Relaxed crystal structures

RbAuI3 (C2/m), relaxed in HSEsol:
{"group": "C2/m", "cell": {"a": 13.22, "b": 7.842, "c": 8.751, "beta": 117.26}, "sites": [["Rb", "4i", 0.2199, 0, 0.7229], ["Au", "2a", 0, 0, 0], ["Au", "2d", 0, 0.5, 0.5], ["I", "4i", 0.2188, 0, 0.1409], ["I", "8j", 0.0425, 0.2636, 0.3227]]}

Rb2PtI6 (Fm-3m), relaxed in HSEsol:
{"group": "Fm-3m", "cell": {"a": 11.196}, "sites": [["Rb", "8c", 0.25, 0.25, 0.25], ["Pt", "4a", 0, 0, 0], ["I", "24e", 0.2369, 0, 0]]}

CsRbAu2I6 (I-4m2), relaxed in HSEsol:
{"group": "I-4m2", "cell": {"a": 8.187, "c": 12.027}, "sites": [["Rb", "2c", 0, 0.5, 0.25], ["Cs", "2d", 0, 0.5, 0.75], ["Au", "2a", 0, 0, 0], ["Au", "2b", 0, 0, 0.5], ["I", "4e", 0, 0, 0.215], ["I", "8g", 0.2716, 0.2716, 0]]}

RbHgAuI6 (I-4m2), relaxed in HSEsol:
{"group": "I-4m2", "cell": {"a": 8.475, "c": 12.146}, "sites": [["Rb", "2c", 0, 0.5, 0.25], ["Hg", "2a", 0, 0, 0], ["Au", "2b", 0, 0, 0.5], ["I", "4e", 0, 0, 0.2132], ["I", "8g", 0.2815, 0.2815, 0]]}

CsRbAu2I6 (Cm), relaxed in HSEsol:
{"group": "Cm", "cell": {"a": 13.686, "b": 7.952, "c": 8.596, "beta": 119.19}, "sites": [["Rb", "2a", 0.22, 0, 0.723], ["Cs", "2a", 0.7616, 0, 0.2678], ["Au", "2a", -0.0049, 0, -0.002], ["Au", "2a", 0.4942, 0, 0.5008], ["I", "2a", 0.2106, 0, 0.1505], ["I", "2a", 0.7795, 0, 0.8388], ["I", "4b", 0.0247, 0.2642, 0.3119], ["I", "4b", 0.9637, 0.2676, 0.692]]}

CsRbAu2I6 (Cm), relaxed in HSEsol:
{"group": "Cm", "cell": {"a": 12.864, "b": 7.697, "c": 8.471, "beta": 88.95}, "sites": [["Rb", "2a", 0.34, 0, 0.73], ["Cs", "2a", 0.6332, 0, 0.222], ["Au", "2a", -0.0059, 0, -0.0152], ["Au", "2a", -0.0104, 0, 0.4885], ["I", "2a", 0.173, 0, 0.113], ["I", "2a", 0.8171, 0, 0.8508], ["I", "4b", 0.8807, 0.2403, 0.3479], ["I", "4b", 0.0985, 0.2415, 0.6279]]}

CsAuI3 (C2/m), relaxed in HSEsol:
{"group": "C2/m", "cell": {"a": 13.017, "b": 7.743, "c": 8.497, "beta": 89.58}, "sites": [["Cs", "4i", 0.3564, 0, 0.7596], ["Au", "2a", 0, 0, 0], ["Au", "2c", 0, 0, 0.5], ["I", "4i", 0.1754, 0, 0.1347], ["I", "8j", 0.8911, 0.2394, 0.3609]]}
